Relaxed point defects in N7Mg3Li15 (P3m1)

Each is one defect in a periodic cell, named by the atoms that it adds and removes. Nearby atoms may have rearranged, and its site needn't be the most stable one. Unless it was free, the lattice is the bulk crystal's, which may come from another functional.

Mg in place of one N atom (Li135Mg28N62, charge +5), relaxed in r2SCAN:
225
Lattice="10.657 0 0 5.3285 9.2292 0 0 0 24.1013" pbc="T T T"
N 0 -0.001 0.007
N 3.554 -0.001 0.007
N 1.777 3.077 0.007
N 5.326 3.075 0.002
N 8.884 3.075 0.002
N 7.105 6.155 0.002
Mg 3.557 2.052 0.749
Mg 7.103 2.058 0.747
Mg 10.653 2.052 0.747
Mg 5.334 5.121 0.747
Mg 8.873 5.121 0.746
Mg 12.433 5.157 0.703
Mg 7.104 8.198 0.746
Mg 10.684 8.188 0.704
Mg 14.183 8.188 0.704
Li 7.104 0.003 2.132
Li 12.43 3.182 2.142
Li 3.556 6.149 2.132
Li 10.65 6.148 2.131
Li 8.971 9.172 2.142
Li 15.893 9.174 2.143
Li 5.334 3.078 2.197
Li 8.869 3.078 2.193
Li 7.101 6.14 2.192
N 12.435 5.143 2.822
N 10.672 8.197 2.824
N 14.198 8.197 2.823
N 3.546 2.048 2.889
N 7.107 2.046 2.859
N 10.666 2.05 2.888
N 5.326 5.13 2.859
N 8.887 5.13 2.858
N 7.108 8.212 2.888
Mg 1.777 1.026 3.271
Mg 12.435 7.179 3.509
Mg 5.362 0.995 3.584
Mg 8.851 0.997 3.585
Mg 3.543 4.147 3.584
Mg 7.107 4.103 3.605
Mg 10.667 4.147 3.582
Mg 5.29 7.166 3.585
Mg 8.923 7.164 3.581
Li 12.43 5.238 4.939
Li 10.751 8.143 4.941
Li 14.115 8.147 4.942
Li 7.101 2.086 5.044
Li 3.77 2.177 4.995
Li 10.44 2.178 5.001
Li 5.356 5.105 5.045
Li 8.852 5.109 5.05
Li 7.107 7.951 5.002
N 5.326 1.031 5.707
N 8.892 1.033 5.706
N 3.554 4.097 5.708
N 7.109 4.105 5.721
N 10.663 4.099 5.704
N 5.34 7.185 5.706
N 8.879 7.185 5.703
N 12.437 7.18 5.667
Mg 7.108 0.018 6.5
Mg 3.569 6.147 6.501
Mg 10.648 6.149 6.503
Mg 5.379 3.105 6.587
Mg 8.832 3.105 6.586
Mg 12.437 3.493 6.6
Mg 7.105 6.096 6.587
Mg 9.245 9.024 6.6
Mg 15.632 9.026 6.598
Li 12.437 7.182 8.042
Li 5.386 1.066 8.222
Li 8.823 1.066 8.226
Li 3.617 4.13 8.223
Li 10.595 4.133 8.229
Li 5.335 7.108 8.226
Li 8.877 7.109 8.229
Li 7.106 4.102 8.274
Mg 1.781 1.028 8.351
N 0.033 0.019 8.602
N 3.526 0.016 8.602
N 7.108 0.001 8.582
N 1.777 3.046 8.602
N 3.555 6.155 8.582
N 10.659 6.154 8.585
N 5.356 3.092 8.656
N 8.858 3.092 8.654
N 7.107 6.125 8.654
Li 7.108 2.075 8.942
Li 5.35 5.12 8.941
Li 8.867 5.12 8.942
Li 12.442 5.231 8.906
Li 10.749 8.162 8.905
Li 14.135 8.162 8.904
Li 3.712 2.144 9.042
Li 10.507 2.143 9.025
Li 7.108 8.028 9.026
Li 7.109 0.032 10.52
Li 12.427 3.286 10.538
Li 3.582 6.142 10.52
Li 10.633 6.14 10.521
Li 9.057 9.12 10.539
Li 15.815 9.131 10.539
Li 5.43 3.136 10.58
Li 8.79 3.132 10.579
Li 7.107 6.046 10.58
Li 1.781 1.03 11.66
Li 12.434 7.18 12.3
N 7.106 0.002 12.449
Li 5.333 1.049 12.357
Li 8.875 1.049 12.364
Li 3.574 4.095 12.358
Li 10.634 4.096 12.368
N 3.554 6.155 12.449
Li 5.345 7.162 12.365
Li 8.864 7.162 12.369
N 0.061 0.036 12.47
N 3.492 0.038 12.47
N 1.778 3.007 12.469
N 5.333 3.08 12.49
N 8.88 3.08 12.49
Li 7.104 4.102 12.455
N 7.107 6.152 12.49
N 10.659 6.155 12.452
Li 3.561 2.057 12.574
Li 7.108 2.058 12.608
Li 10.657 2.056 12.567
Li 5.334 5.129 12.608
Li 8.881 5.129 12.604
Li 12.437 5.156 12.559
Li 7.107 8.203 12.566
Li 10.682 8.196 12.559
Li 14.193 8.196 12.556
Li 1.776 1.025 13.728
Li 7.104 0.008 14.403
Li 5.326 3.075 14.415
Li 8.884 3.075 14.415
Li 12.432 3.356 14.405
Li 3.559 6.149 14.403
Li 10.65 6.149 14.405
Li 7.105 6.156 14.415
Li 9.121 9.088 14.405
Li 15.745 9.09 14.405
Li 12.43 7.175 16.201
N 0 -0.001 16.304
N 3.547 -0.001 16.302
Li 5.333 1.028 16.295
Li 8.869 1.028 16.295
Li 3.552 2.051 16.266
Li 10.656 2.051 16.266
N 1.774 3.071 16.302
N 5.324 3.073 16.336
N 8.881 3.074 16.336
Li 3.557 4.103 16.295
Li 7.101 4.099 16.252
Li 10.644 4.103 16.297
N 7.103 6.154 16.336
N 10.656 6.152 16.342
N 14.206 6.152 16.341
Li 5.326 7.165 16.296
Li 8.876 7.165 16.297
Li 7.104 8.203 16.266
N 12.431 9.226 16.341
Li 1.772 1.022 16.415
Li 7.104 2.06 16.395
Li 5.336 5.122 16.394
Li 8.873 5.123 16.394
Li 12.433 5.142 16.446
Li 10.67 8.196 16.446
Li 14.197 8.197 16.446
Li 0.005 0.002 18.24
Li 3.543 0.002 18.239
Li 1.774 3.066 18.239
Li 5.314 3.068 18.248
Li 8.89 3.068 18.249
Li 7.102 6.164 18.249
Li 10.658 6.153 18.257
Li 14.204 6.153 18.256
Li 12.431 9.224 18.256
Li 5.324 1.021 20.036
Li 8.877 1.022 20.036
Li 3.548 4.099 20.036
Li 7.101 4.099 20.027
Li 10.654 4.099 20.036
Li 5.324 7.175 20.036
Li 8.877 7.175 20.036
Li 12.429 7.175 20.034
Li 1.772 1.022 20.057
N 1.774 3.074 20.209
N 5.325 3.074 20.212
N 8.88 3.074 20.212
N 3.55 6.151 20.208
N 7.102 6.152 20.212
N 10.654 6.151 20.208
N 5.327 9.228 20.21
N 8.878 9.228 20.209
N 12.431 9.228 20.208
Li 3.553 2.052 20.315
Li 7.104 2.055 20.31
Li 10.655 2.052 20.315
Li 5.331 5.125 20.31
Li 8.877 5.125 20.31
Li 12.433 5.129 20.323
Li 7.104 8.202 20.316
Li 10.658 8.203 20.323
Li 14.208 8.203 20.323
Li 7.102 0.031 22.082
Li 5.325 3.074 22.093
Li 8.88 3.075 22.093
Li 12.431 3.079 22.096
Li 3.578 6.134 22.082
Li 10.627 6.135 22.082
Li 7.103 6.151 22.094
Li 8.883 9.224 22.096
Li 15.979 9.225 22.096
Li 12.429 7.174 23.431
Li 1.772 1.021 23.52
Li 5.323 1.03 23.523
Li 8.876 1.03 23.524
Li 3.554 4.093 23.524
Li 7.098 4.096 23.513
Li 10.646 4.093 23.524
Li 5.331 7.168 23.524
Li 8.869 7.169 23.524
N 7.105 0.005 24.073
N 3.557 6.15 24.073
N 10.653 6.15 24.072

Mg in place of one N atom (Li135Mg28N62, charge +4, atomic moments summing to 0.4 μB), relaxed in r2SCAN:
225
Lattice="10.657 0 0 5.3285 9.2292 0 0 0 24.1013" pbc="T T T"
N 0.001 0 0.005
N 3.553 0 0.004
N 1.777 3.076 0.004
N 5.326 3.075 0
N 8.884 3.075 0
N 7.105 6.156 -0.001
Mg 12.433 5.146 0.733
Mg 10.674 8.193 0.733
Mg 14.192 8.193 0.733
Mg 3.552 2.05 0.767
Mg 10.657 2.049 0.765
Mg 7.103 2.058 0.76
Mg 5.335 5.121 0.76
Mg 8.873 5.122 0.758
Mg 7.104 8.203 0.765
Li 7.104 0.008 2.165
Li 5.334 3.078 2.213
Li 8.871 3.077 2.209
Li 12.43 3.145 2.175
Li 3.56 6.147 2.165
Li 7.102 6.142 2.208
Li 10.648 6.147 2.164
Li 8.94 9.19 2.175
Li 15.924 9.192 2.176
N 12.435 5.139 2.838
N 10.668 8.2 2.839
N 14.204 8.2 2.839
N 3.549 2.05 2.889
N 7.107 2.048 2.866
N 10.663 2.052 2.888
N 5.328 5.13 2.866
N 8.886 5.13 2.864
N 7.108 8.209 2.888
Mg 1.777 1.026 3.411
Mg 12.436 7.18 3.541
Mg 5.353 1.004 3.606
Mg 8.862 1.006 3.608
Mg 3.547 4.134 3.605
Mg 7.109 4.104 3.619
Mg 10.663 4.133 3.604
Mg 5.303 7.17 3.608
Mg 8.91 7.168 3.604
Li 3.703 2.138 5.038
Li 10.51 2.141 5.044
Li 12.429 5.226 4.969
Li 7.109 8.03 5.046
Li 10.74 8.149 4.97
Li 14.126 8.153 4.973
Li 7.103 2.076 5.062
Li 5.348 5.112 5.063
Li 8.865 5.117 5.069
N 5.333 1.029 5.719
N 8.884 1.03 5.72
N 3.557 4.104 5.718
N 7.108 4.105 5.724
N 10.658 4.105 5.715
N 5.334 7.179 5.719
N 8.884 7.178 5.716
N 12.436 7.181 5.682
Mg 7.107 0.013 6.503
Mg 3.564 6.148 6.504
Mg 10.651 6.149 6.505
Mg 5.371 3.101 6.573
Mg 8.841 3.102 6.572
Mg 12.436 3.408 6.566
Mg 7.107 6.106 6.572
Mg 9.169 9.067 6.565
Mg 15.707 9.069 6.564
Li 12.436 7.181 8.064
Li 5.376 1.058 8.2
Li 8.834 1.059 8.199
Li 3.605 4.126 8.201
Li 7.106 4.102 8.246
Li 10.606 4.128 8.203
Li 5.334 7.121 8.199
Li 8.878 7.121 8.203
Mg 1.779 1.027 8.264
N 0.032 0.018 8.601
N 3.526 0.016 8.602
N 7.108 0.002 8.585
N 1.777 3.046 8.602
N 5.351 3.089 8.645
N 8.862 3.09 8.644
N 7.107 6.129 8.644
N 3.555 6.154 8.585
N 10.659 6.154 8.587
Li 7.109 2.068 8.916
Li 5.344 5.123 8.916
Li 8.872 5.123 8.917
Li 12.439 5.211 8.871
Li 10.731 8.169 8.87
Li 14.15 8.17 8.868
Li 3.697 2.135 9.018
Li 10.519 2.135 9.01
Li 7.108 8.043 9.009
Li 7.109 0.023 10.509
Li 12.429 3.295 10.519
Li 3.574 6.146 10.509
Li 10.641 6.144 10.511
Li 9.067 9.117 10.519
Li 15.804 9.124 10.519
Li 5.424 3.132 10.56
Li 8.792 3.13 10.56
Li 7.107 6.05 10.56
Li 1.78 1.029 11.576
Li 5.334 1.048 12.347
Li 3.574 4.096 12.347
Li 12.434 7.18 12.303
Li 8.874 1.048 12.352
Li 7.104 4.102 12.43
Li 10.634 4.096 12.354
Li 5.344 7.162 12.353
Li 8.864 7.162 12.355
N 0.062 0.036 12.46
N 3.49 0.039 12.459
N 7.106 0.002 12.453
Li 3.559 2.056 12.549
Li 10.657 2.055 12.545
N 1.778 3.005 12.459
N 5.333 3.08 12.481
N 8.879 3.08 12.482
N 3.553 6.155 12.453
N 7.106 6.151 12.482
N 10.659 6.155 12.455
Li 7.107 8.205 12.544
Li 7.107 2.058 12.599
Li 5.334 5.128 12.599
Li 8.88 5.128 12.596
Li 12.437 5.153 12.553
Li 10.679 8.197 12.553
Li 14.195 8.197 12.552
Li 1.777 1.027 13.639
Li 7.104 0.009 14.399
Li 5.325 3.075 14.403
Li 8.884 3.075 14.403
Li 12.431 3.344 14.394
Li 3.56 6.148 14.399
Li 10.649 6.149 14.4
Li 7.105 6.157 14.403
Li 9.11 9.094 14.394
Li 15.757 9.097 14.395
Li 7.101 4.099 16.24
Li 12.43 7.175 16.201
Li 5.332 1.027 16.291
Li 8.869 1.028 16.292
Li 3.551 2.05 16.255
Li 10.657 2.05 16.256
N 1.774 3.074 16.299
N 5.324 3.073 16.329
N 8.881 3.074 16.33
Li 3.557 4.103 16.291
Li 10.645 4.103 16.292
N 7.103 6.154 16.33
N 10.656 6.152 16.343
N 14.207 6.152 16.342
Li 5.326 7.165 16.292
Li 8.876 7.166 16.293
Li 7.104 8.204 16.256
N 8.878 9.227 16.299
N 12.431 9.227 16.342
N 15.983 9.227 16.301
Li 1.772 1.022 16.392
Li 7.104 2.06 16.39
Li 5.336 5.122 16.389
Li 8.873 5.123 16.389
Li 12.433 5.142 16.443
Li 10.669 8.197 16.443
Li 14.197 8.197 16.444
Li 0.007 0.003 18.237
Li 3.541 0.003 18.236
Li 1.774 3.064 18.236
Li 5.314 3.068 18.244
Li 8.891 3.068 18.245
Li 7.102 6.165 18.245
Li 10.658 6.153 18.259
Li 14.204 6.153 18.259
Li 12.431 9.224 18.259
Li 5.325 1.021 20.035
Li 8.877 1.021 20.036
Li 3.548 4.099 20.035
Li 7.101 4.099 20.021
Li 10.654 4.099 20.035
Li 5.324 7.175 20.036
Li 8.878 7.175 20.035
Li 12.429 7.175 20.038
Li 1.772 1.022 20.056
N 1.774 3.074 20.205
N 5.325 3.074 20.207
N 8.88 3.074 20.208
N 3.55 6.151 20.211
N 7.102 6.153 20.208
N 10.654 6.151 20.211
N 5.327 9.228 20.206
N 8.878 9.228 20.205
N 12.431 9.228 20.211
Li 3.554 2.052 20.312
Li 7.104 2.055 20.315
Li 10.655 2.052 20.313
Li 5.331 5.125 20.315
Li 8.878 5.126 20.315
Li 12.433 5.128 20.327
Li 7.104 8.202 20.313
Li 10.658 8.203 20.327
Li 14.208 8.203 20.328
Li 7.102 0.023 22.095
Li 5.324 3.073 22.097
Li 8.882 3.073 22.097
Li 12.432 3.078 22.099
Li 3.572 6.138 22.094
Li 10.634 6.139 22.094
Li 7.103 6.154 22.097
Li 8.882 9.226 22.099
Li 15.981 9.226 22.1
Li 1.773 1.021 23.538
Li 5.321 1.028 23.542
Li 8.878 1.028 23.542
Li 3.552 4.092 23.542
Li 7.099 4.096 23.526
Li 10.649 4.092 23.542
Li 5.33 7.172 23.542
Li 8.87 7.173 23.542
Li 12.429 7.174 23.477
N 7.106 0.004 24.084
N 3.557 6.151 24.083
N 10.655 6.151 24.083
